Relaxed structures from a DFT study of these cases:
- Hf in place of one Cu atom in the top plane of the Cu(110) surface
- Hf in place of one Cu atom 1.2 Å below the Cu(110) surface
- Hf in place of one Cu atom 2.5 Å below the Cu(110) surface
- Hf in place of one Cu atom 3.7 Å below the Cu(110) surface

They can include metastable forms, forms that only their symmetry keeps from distorting, and reference structures, such as a clean host or a free molecule. Many lattices were held, and may come from another functional. Learned potentials proposed many of the starting structures, and made any amorphous part.

A slab (53 Cu and 1 Hf atoms), relaxed in rev-vdW-DF2 with the first 18 atoms held:
54
Lattice="7.6515 0 0 -2.5505 7.2139 0 0 0 23.7" pbc="T T F"
Cu 0 0 5.5
Cu 3.401 1.202 5.5
Cu -0.85 2.405 5.5
Cu 2.551 3.607 5.5
Cu -1.7 4.809 5.5
Cu 1.7 6.012 5.5
Cu 5.526 0.601 6.775
Cu 1.275 1.803 6.775
Cu 4.676 3.006 6.775
Cu 0.425 4.208 6.775
Cu 3.826 5.41 6.775
Cu -0.425 6.613 6.775
Cu 0 0 8.05
Cu 3.401 1.202 8.05
Cu -0.85 2.405 8.05
Cu 2.551 3.607 8.05
Cu -1.7 4.809 8.05
Cu 1.7 6.012 8.05
Cu 5.531 0.603 9.33
Cu 1.276 1.805 9.326
Cu 4.677 3.004 9.324
Cu 0.424 4.21 9.324
Cu 3.825 5.409 9.327
Cu -0.429 6.61 9.33
Cu 0 0 10.605
Cu 3.4 1.201 10.601
Cu 6.799 2.406 10.601
Cu 2.551 3.607 10.599
Cu -1.698 4.807 10.601
Cu 1.701 6.012 10.601
Cu 5.528 0.603 11.885
Cu 1.262 1.795 11.879
Cu 4.673 3.001 11.882
Cu 0.429 4.213 11.882
Cu 3.84 5.418 11.879
Cu -0.427 6.61 11.885
Cu 3.385 1.198 13.138
Cu -0.848 2.408 13.137
Cu 2.551 3.607 13.124
Cu 5.949 4.805 13.137
Cu 1.717 6.015 13.138
Cu 0 -0.001 13.203
Cu 5.508 0.619 14.481
Cu 1.281 1.82 14.478
Cu 4.648 2.991 14.462
Cu 0.453 4.222 14.461
Cu 3.82 5.393 14.479
Cu -0.407 6.594 14.479
Cu 3.361 1.183 15.649
Cu -0.867 2.455 15.619
Cu 2.55 3.607 15.635
Cu -1.683 4.758 15.619
Cu 1.738 6.03 15.649
Hf 0.001 0 15.886

A slab (53 Cu and 1 Hf atoms), relaxed in rev-vdW-DF2 with the first 18 atoms held:
54
Lattice="7.6515 0 0 -2.5505 7.2139 0 0 0 23.7" pbc="T T F"
Cu 0 0 5.5
Cu 3.401 1.202 5.5
Cu -0.85 2.405 5.5
Cu 2.551 3.607 5.5
Cu -1.7 4.809 5.5
Cu 1.7 6.012 5.5
Cu 5.526 0.601 6.775
Cu 1.275 1.803 6.775
Cu 4.676 3.006 6.775
Cu 0.425 4.208 6.775
Cu 3.826 5.41 6.775
Cu -0.425 6.613 6.775
Cu 0 0 8.05
Cu 3.401 1.202 8.05
Cu -0.85 2.405 8.05
Cu 2.551 3.607 8.05
Cu -1.7 4.809 8.05
Cu 1.7 6.012 8.05
Cu 5.526 0.602 9.326
Cu 1.281 1.801 9.333
Cu 4.676 3.007 9.329
Cu 0.425 4.209 9.32
Cu 3.825 5.409 9.329
Cu -0.431 6.615 9.333
Cu 0.005 0.002 10.614
Cu 3.396 1.201 10.614
Cu -0.832 2.409 10.589
Cu 2.549 3.605 10.606
Cu -1.699 4.811 10.606
Cu 1.683 6.01 10.589
Cu 5.527 0.603 11.856
Cu 1.28 1.807 11.92
Cu 4.692 2.999 11.874
Cu 0.425 4.21 11.9
Cu 3.81 5.418 11.873
Cu -0.43 6.61 11.92
Cu -0.836 2.382 13.144
Cu 1.687 6.038 13.144
Cu 0.014 0.004 13.168
Cu 3.386 1.2 13.168
Cu 2.571 3.59 13.159
Cu 5.931 4.829 13.159
Cu 5.526 0.604 14.398
Cu 4.707 3 14.427
Cu 3.794 5.42 14.427
Cu 1.291 1.772 14.608
Cu -0.442 6.651 14.608
Hf 0.425 4.211 14.69
Cu 3.482 1.229 15.674
Cu 5.018 7.193 15.674
Cu 6.634 2.306 15.787
Cu 2.75 3.632 15.785
Cu 5.752 4.789 15.784
Cu 1.868 6.117 15.787

A slab (53 Cu and 1 Hf atoms), relaxed in rev-vdW-DF2 with the first 18 atoms held:
54
Lattice="7.6515 0 0 -2.5505 7.2139 0 0 0 23.7" pbc="T T F"
Cu 0 0 5.5
Cu 3.401 1.202 5.5
Cu -0.85 2.405 5.5
Cu 2.551 3.607 5.5
Cu -1.7 4.809 5.5
Cu 1.7 6.012 5.5
Cu 5.526 0.601 6.775
Cu 1.275 1.803 6.775
Cu 4.676 3.006 6.775
Cu 0.425 4.208 6.775
Cu 3.826 5.41 6.775
Cu -0.425 6.613 6.775
Cu 0 0 8.05
Cu 3.401 1.202 8.05
Cu -0.85 2.405 8.05
Cu 2.551 3.607 8.05
Cu -1.7 4.809 8.05
Cu 1.7 6.012 8.05
Cu 5.52 0.603 9.327
Cu 1.263 1.802 9.315
Cu 4.682 3.004 9.337
Cu 0.419 4.209 9.337
Cu 3.839 5.412 9.315
Cu -0.419 6.61 9.327
Cu 0 0 10.581
Cu 3.382 1.208 10.593
Cu -0.846 2.398 10.629
Cu 2.551 3.607 10.577
Cu 5.947 4.815 10.629
Cu 1.72 6.005 10.593
Cu 5.465 0.612 11.882
Cu 1.313 1.853 11.881
Cu 4.652 2.996 11.905
Cu 0.449 4.217 11.904
Cu 3.789 5.36 11.883
Cu -0.363 6.6 11.881
Cu 3.378 1.198 13.202
Cu 6.777 2.448 13.169
Cu 2.55 3.606 13.207
Cu -1.674 4.765 13.168
Cu 1.721 6.015 13.202
Hf 0.002 -0.001 13.273
Cu 4.647 2.993 14.527
Cu 0.454 4.22 14.53
Cu 5.444 0.6 14.595
Cu 1.326 1.857 14.586
Cu 3.775 5.356 14.582
Cu -0.343 6.613 14.599
Cu 6.803 2.394 15.631
Cu -1.705 4.82 15.631
Cu 7.65 -0.001 15.827
Cu 3.39 1.219 15.764
Cu 2.552 3.607 15.78
Cu 1.714 5.995 15.764

A slab (53 Cu and 1 Hf atoms), relaxed in rev-vdW-DF2 with the first 18 atoms held:
54
Lattice="7.6515 0 0 -2.5505 7.2139 0 0 0 23.7" pbc="T T F"
Cu 0 0 5.5
Cu 3.401 1.202 5.5
Cu -0.85 2.405 5.5
Cu 2.551 3.607 5.5
Cu -1.7 4.809 5.5
Cu 1.7 6.012 5.5
Cu 5.526 0.601 6.775
Cu 1.275 1.803 6.775
Cu 4.676 3.006 6.775
Cu 0.425 4.208 6.775
Cu 3.826 5.41 6.775
Cu -0.425 6.613 6.775
Cu 0 0 8.05
Cu 3.401 1.202 8.05
Cu -0.85 2.405 8.05
Cu 2.551 3.607 8.05
Cu -1.7 4.809 8.05
Cu 1.7 6.012 8.05
Cu 5.546 0.594 9.323
Cu 1.275 1.803 9.306
Cu 4.657 3.013 9.323
Cu 3.826 5.41 9.313
Cu 0.425 4.205 9.36
Cu -0.425 6.615 9.36
Cu 3.468 1.185 10.614
Cu 6.735 2.42 10.615
Cu 2.578 3.659 10.611
Cu 5.934 4.8 10.636
Cu 1.718 6.019 10.636
Cu 5.074 7.161 10.612
Cu 5.558 0.605 11.944
Cu 4.644 3 11.944
Cu 0.405 4.251 11.94
Cu 3.826 5.409 11.942
Cu -0.404 6.567 11.941
Hf 1.276 1.802 11.979
Cu 5.919 4.792 13.228
Cu 1.733 6.026 13.228
Cu 3.495 1.194 13.285
Cu 6.708 2.41 13.284
Cu 2.609 3.673 13.294
Cu 5.043 7.146 13.293
Cu 0.43 4.185 14.509
Cu -0.43 6.635 14.509
Cu 5.551 0.587 14.646
Cu 4.652 3.018 14.646
Cu 1.276 1.803 14.661
Cu 3.826 5.41 14.661
Cu -1.637 4.83 15.715
Cu 1.637 5.99 15.715
Cu 3.4 1.187 15.768
Cu -0.849 2.419 15.767
Cu 2.506 3.609 15.797
Cu -2.506 7.211 15.797
